Relaxed structures from a DFT study of CH2C(O)CHCHCH adsorbed on Mo(110)

They can include metastable forms and reference structures, such as a clean host or a free molecule. Learned potentials proposed many of the starting structures, and made any amorphous part.

A slab (C5H5Mo64O), relaxed in rev-vdW-DF2 with the first 32 atoms held:
75
Lattice="10.9074 0 0 -3.6358 10.2836 0 0 0 22.5" pbc="T T F"
Mo 0 0 6
Mo 2.727 0 6
Mo 5.454 0 6
Mo 8.181 0 6
Mo -0.909 2.571 6
Mo 1.818 2.571 6
Mo 4.545 2.571 6
Mo 7.272 2.571 6
Mo -1.818 5.142 6
Mo 0.909 5.142 6
Mo 3.636 5.142 6
Mo 6.363 5.142 6
Mo -2.727 7.713 6
Mo 0 7.713 6
Mo 2.727 7.713 6
Mo 5.454 7.713 6
Mo 0.909 1.285 8.226
Mo 3.636 1.285 8.226
Mo 6.363 1.285 8.226
Mo 9.089 1.285 8.226
Mo 0 3.856 8.226
Mo 2.727 3.856 8.226
Mo 5.454 3.856 8.226
Mo 8.181 3.856 8.226
Mo -0.909 6.427 8.226
Mo 1.818 6.427 8.226
Mo 4.545 6.427 8.226
Mo 7.272 6.427 8.226
Mo -1.818 8.998 8.226
Mo 0.909 8.998 8.226
Mo 3.636 8.998 8.226
Mo 6.363 8.998 8.226
Mo 0.012 0.005 10.442
Mo 4.548 2.569 10.438
Mo 0.892 5.126 10.438
Mo 3.629 5.129 10.438
Mo -0.912 10.282 10.431
Mo 8.198 0.009 10.46
Mo -0.91 2.572 10.472
Mo 1.821 2.562 10.454
Mo 7.273 2.572 10.459
Mo 9.081 5.144 10.455
Mo 6.354 5.154 10.466
Mo -2.727 7.711 10.466
Mo 0.017 7.697 10.49
Mo 2.747 7.707 10.53
Mo 5.442 7.73 10.492
Mo 1.825 10.277 10.467
Mo 0.911 1.261 12.598
Mo 3.656 1.282 12.587
Mo 6.381 1.337 12.594
Mo 9.09 1.279 12.58
Mo -0.012 3.813 12.559
Mo 2.745 3.829 12.579
Mo 5.465 3.869 12.604
Mo 8.189 3.873 12.618
Mo 7.39 6.382 12.607
Mo -1.831 9.008 12.584
Mo 0.856 9.125 12.628
Mo 1.839 6.279 12.662
Mo 4.635 6.353 12.724
Mo -0.88 6.484 12.668
Mo 6.333 8.951 12.658
Mo 3.607 9.078 12.749
C 4.934 8.115 14.163
O 2.043 8.562 14.286
H 5.916 8.513 14.612
C 0.643 6.603 14.653
C 1.95 7.247 14.665
H -0.198 7.301 14.848
C 3.137 6.493 14.918
C 4.492 6.978 14.915
H 0.591 5.69 15.255
H 2.981 5.539 15.428
H 5.188 6.467 15.59

A slab (C5H5Mo64O), relaxed in rev-vdW-DF2 with the first 32 atoms held:
75
Lattice="10.9074 0 0 -3.6358 10.2836 0 0 0 22.5" pbc="T T F"
Mo 0 0 6
Mo 2.727 0 6
Mo 5.454 0 6
Mo 8.181 0 6
Mo -0.909 2.571 6
Mo 1.818 2.571 6
Mo 4.545 2.571 6
Mo 7.272 2.571 6
Mo -1.818 5.142 6
Mo 0.909 5.142 6
Mo 3.636 5.142 6
Mo 6.363 5.142 6
Mo -2.727 7.713 6
Mo 0 7.713 6
Mo 2.727 7.713 6
Mo 5.454 7.713 6
Mo 0.909 1.285 8.226
Mo 3.636 1.285 8.226
Mo 6.363 1.285 8.226
Mo 9.089 1.285 8.226
Mo 0 3.856 8.226
Mo 2.727 3.856 8.226
Mo 5.454 3.856 8.226
Mo 8.181 3.856 8.226
Mo -0.909 6.427 8.226
Mo 1.818 6.427 8.226
Mo 4.545 6.427 8.226
Mo 7.272 6.427 8.226
Mo -1.818 8.998 8.226
Mo 0.909 8.998 8.226
Mo 3.636 8.998 8.226
Mo 6.363 8.998 8.226
Mo 5.489 0.01 10.446
Mo 8.192 0.008 10.449
Mo 1.818 2.566 10.447
Mo 4.545 2.582 10.446
Mo 0.886 5.121 10.431
Mo 9.074 5.111 10.428
Mo 7.276 2.577 10.469
Mo 10.001 2.558 10.464
Mo 3.619 5.149 10.463
Mo 6.351 5.154 10.46
Mo -2.71 7.709 10.459
Mo 0.01 7.703 10.492
Mo 2.721 7.735 10.525
Mo 5.443 7.718 10.467
Mo -3.628 10.277 10.462
Mo -0.892 10.274 10.47
Mo 0.926 1.286 12.607
Mo 3.638 1.297 12.591
Mo 6.389 1.316 12.551
Mo 9.093 1.284 12.593
Mo 0.009 3.808 12.576
Mo 2.735 3.874 12.598
Mo 5.443 3.885 12.6
Mo 8.211 3.884 12.581
Mo -0.92 6.441 12.63
Mo 7.295 6.438 12.588
Mo 6.386 9 12.576
Mo 1.797 6.295 12.706
Mo 4.624 6.437 12.667
Mo -1.824 9.012 12.656
Mo 3.659 8.96 12.724
Mo 0.884 9.148 12.732
C -0.444 8.066 14.116
O 2.266 9.09 14.391
C 0.27 6.875 14.612
C 4.097 7.674 14.698
C 2.645 7.818 14.7
H -1.174 8.508 14.844
C 1.7 6.788 14.904
H 4.463 6.655 14.957
H -0.305 6.165 15.232
H 4.655 8.432 15.26
H 2.04 5.913 15.463

A slab (C5H5Mo64O), relaxed in rev-vdW-DF2 with the first 32 atoms held:
75
Lattice="10.9074 0 0 -3.6358 10.2836 0 0 0 22.5" pbc="T T F"
Mo 0 0 6
Mo 2.727 0 6
Mo 5.454 0 6
Mo 8.181 0 6
Mo -0.909 2.571 6
Mo 1.818 2.571 6
Mo 4.545 2.571 6
Mo 7.272 2.571 6
Mo -1.818 5.142 6
Mo 0.909 5.142 6
Mo 3.636 5.142 6
Mo 6.363 5.142 6
Mo -2.727 7.713 6
Mo 0 7.713 6
Mo 2.727 7.713 6
Mo 5.454 7.713 6
Mo 0.909 1.285 8.226
Mo 3.636 1.285 8.226
Mo 6.363 1.285 8.226
Mo 9.089 1.285 8.226
Mo 0 3.856 8.226
Mo 2.727 3.856 8.226
Mo 5.454 3.856 8.226
Mo 8.181 3.856 8.226
Mo -0.909 6.427 8.226
Mo 1.818 6.427 8.226
Mo 4.545 6.427 8.226
Mo 7.272 6.427 8.226
Mo -1.818 8.998 8.226
Mo 0.909 8.998 8.226
Mo 3.636 8.998 8.226
Mo 6.363 8.998 8.226
Mo 3.615 5.127 10.402
Mo -1.808 5.15 10.422
Mo 0.901 5.15 10.445
Mo 0.008 7.723 10.443
Mo 0.002 0.014 10.453
Mo 2.731 0.004 10.465
Mo 1.812 2.567 10.455
Mo 4.543 2.554 10.454
Mo 7.264 2.572 10.494
Mo 9.987 2.578 10.471
Mo 6.367 5.15 10.495
Mo -2.722 7.727 10.456
Mo 2.739 7.72 10.466
Mo 5.465 7.706 10.513
Mo 1.848 10.277 10.472
Mo 4.547 10.281 10.492
Mo 9.163 1.209 12.614
Mo 0.909 1.285 12.61
Mo 3.638 1.287 12.582
Mo 2.682 3.835 12.561
Mo 5.325 3.848 12.602
Mo -0.04 3.856 12.596
Mo -0.905 6.442 12.592
Mo 1.809 6.424 12.578
Mo -1.775 9.031 12.57
Mo 0.929 9.012 12.608
Mo 6.396 1.365 12.699
Mo 8.205 3.904 12.684
Mo 4.436 6.399 12.67
Mo 7.454 6.431 12.706
Mo 3.587 9.031 12.69
Mo 6.361 9.012 12.654
C 6.762 3.143 14.119
O 6.59 7.516 14.321
C 6.866 4.609 14.466
C 5.522 5.358 14.562
C 5.459 6.805 14.627
C 4.207 7.508 14.726
H 4.306 8.598 14.925
H 6.867 2.422 14.955
H 4.765 4.857 15.183
H 7.518 4.825 15.331
H 3.408 7.044 15.309

A slab (C5H5Mo64O), relaxed in rev-vdW-DF2 with the first 32 atoms held:
75
Lattice="10.9074 0 0 -3.6358 10.2836 0 0 0 22.5" pbc="T T F"
Mo 0 0 6
Mo 2.727 0 6
Mo 5.454 0 6
Mo 8.181 0 6
Mo -0.909 2.571 6
Mo 1.818 2.571 6
Mo 4.545 2.571 6
Mo 7.272 2.571 6
Mo -1.818 5.142 6
Mo 0.909 5.142 6
Mo 3.636 5.142 6
Mo 6.363 5.142 6
Mo -2.727 7.713 6
Mo 0 7.713 6
Mo 2.727 7.713 6
Mo 5.454 7.713 6
Mo 0.909 1.285 8.226
Mo 3.636 1.285 8.226
Mo 6.363 1.285 8.226
Mo 9.089 1.285 8.226
Mo 0 3.856 8.226
Mo 2.727 3.856 8.226
Mo 5.454 3.856 8.226
Mo 8.181 3.856 8.226
Mo -0.909 6.427 8.226
Mo 1.818 6.427 8.226
Mo 4.545 6.427 8.226
Mo 7.272 6.427 8.226
Mo -1.818 8.998 8.226
Mo 0.909 8.998 8.226
Mo 3.636 8.998 8.226
Mo 6.363 8.998 8.226
Mo 4.548 2.606 10.438
Mo 9.085 5.146 10.443
Mo 8.17 7.694 10.441
Mo 4.553 10.278 10.443
Mo 7.277 10.26 10.442
Mo -0.893 2.546 10.47
Mo 1.827 2.572 10.493
Mo 7.279 2.566 10.451
Mo 0.928 5.128 10.478
Mo 6.364 5.142 10.464
Mo 3.64 5.154 10.456
Mo -0.007 7.714 10.471
Mo 2.709 7.712 10.469
Mo 5.442 7.705 10.465
Mo -0.923 10.279 10.496
Mo 1.809 10.278 10.463
Mo 3.762 1.315 12.609
Mo 6.443 1.298 12.565
Mo 9.098 1.256 12.601
Mo -0.108 3.917 12.604
Mo 5.477 3.899 12.572
Mo 8.159 3.86 12.607
Mo -0.912 6.431 12.61
Mo 1.795 6.445 12.604
Mo 4.525 6.396 12.603
Mo 7.282 6.425 12.588
Mo -1.861 8.979 12.614
Mo 3.627 8.999 12.601
Mo 6.331 8.991 12.58
Mo 0.959 8.978 12.707
Mo 0.861 1.238 12.762
Mo 2.701 3.773 12.761
C 1.06 2.929 14.158
O 4.174 0.055 14.354
C 1.757 0.087 14.604
H 0.205 3.58 14.569
C 3.047 0.772 14.656
H -1.715 9.271 14.779
C 3.289 2.174 14.903
C 2.23 3.144 14.946
H 1 0.417 15.326
H 4.254 2.423 15.351
H 2.286 3.963 15.672

A slab (C5H5Mo64O), relaxed in rev-vdW-DF2 with the first 32 atoms held:
75
Lattice="10.9074 0 0 -3.6358 10.2836 0 0 0 22.5" pbc="T T F"
Mo 0 0 6
Mo 2.727 0 6
Mo 5.454 0 6
Mo 8.181 0 6
Mo -0.909 2.571 6
Mo 1.818 2.571 6
Mo 4.545 2.571 6
Mo 7.272 2.571 6
Mo -1.818 5.142 6
Mo 0.909 5.142 6
Mo 3.636 5.142 6
Mo 6.363 5.142 6
Mo -2.727 7.713 6
Mo 0 7.713 6
Mo 2.727 7.713 6
Mo 5.454 7.713 6
Mo 0.909 1.285 8.226
Mo 3.636 1.285 8.226
Mo 6.363 1.285 8.226
Mo 9.089 1.285 8.226
Mo 0 3.856 8.226
Mo 2.727 3.856 8.226
Mo 5.454 3.856 8.226
Mo 8.181 3.856 8.226
Mo -0.909 6.427 8.226
Mo 1.818 6.427 8.226
Mo 4.545 6.427 8.226
Mo 7.272 6.427 8.226
Mo -1.818 8.998 8.226
Mo 0.909 8.998 8.226
Mo 3.636 8.998 8.226
Mo 6.363 8.998 8.226
Mo -0.908 2.567 10.442
Mo 7.274 2.593 10.43
Mo 0.907 5.146 10.432
Mo 6.367 5.162 10.434
Mo -0.018 7.7 10.443
Mo 8.16 0.002 10.474
Mo 1.823 2.563 10.463
Mo 4.554 2.554 10.519
Mo -1.813 5.142 10.45
Mo 3.66 5.136 10.494
Mo 2.727 7.712 10.477
Mo 5.449 7.712 10.466
Mo 8.18 7.71 10.467
Mo -0.915 10.259 10.459
Mo 1.802 10.28 10.484
Mo 7.267 10.278 10.459
Mo 0.86 1.254 12.589
Mo 9.107 1.281 12.598
Mo 0.005 3.847 12.592
Mo 8.191 3.847 12.561
Mo 2.585 3.877 12.623
Mo -0.891 6.448 12.592
Mo 1.831 6.413 12.595
Mo 7.299 6.455 12.566
Mo -1.789 8.999 12.602
Mo 6.349 8.988 12.604
Mo 3.541 1.285 12.706
Mo 6.412 1.276 12.693
Mo 5.598 3.89 12.705
Mo 4.504 6.399 12.668
Mo 0.926 8.979 12.657
Mo 3.662 8.967 12.652
C 2.315 9.918 14.169
O 3.427 2.905 14.276
C 5.128 0.845 14.404
H 4.053 0.66 14.701
C 4.689 3.278 14.679
C 5.642 2.194 14.759
C 4.979 4.675 14.829
H 4.114 5.324 15.035
H 2.929 9.53 15.01
H 6.535 2.321 15.376
H 5.879 4.929 15.393
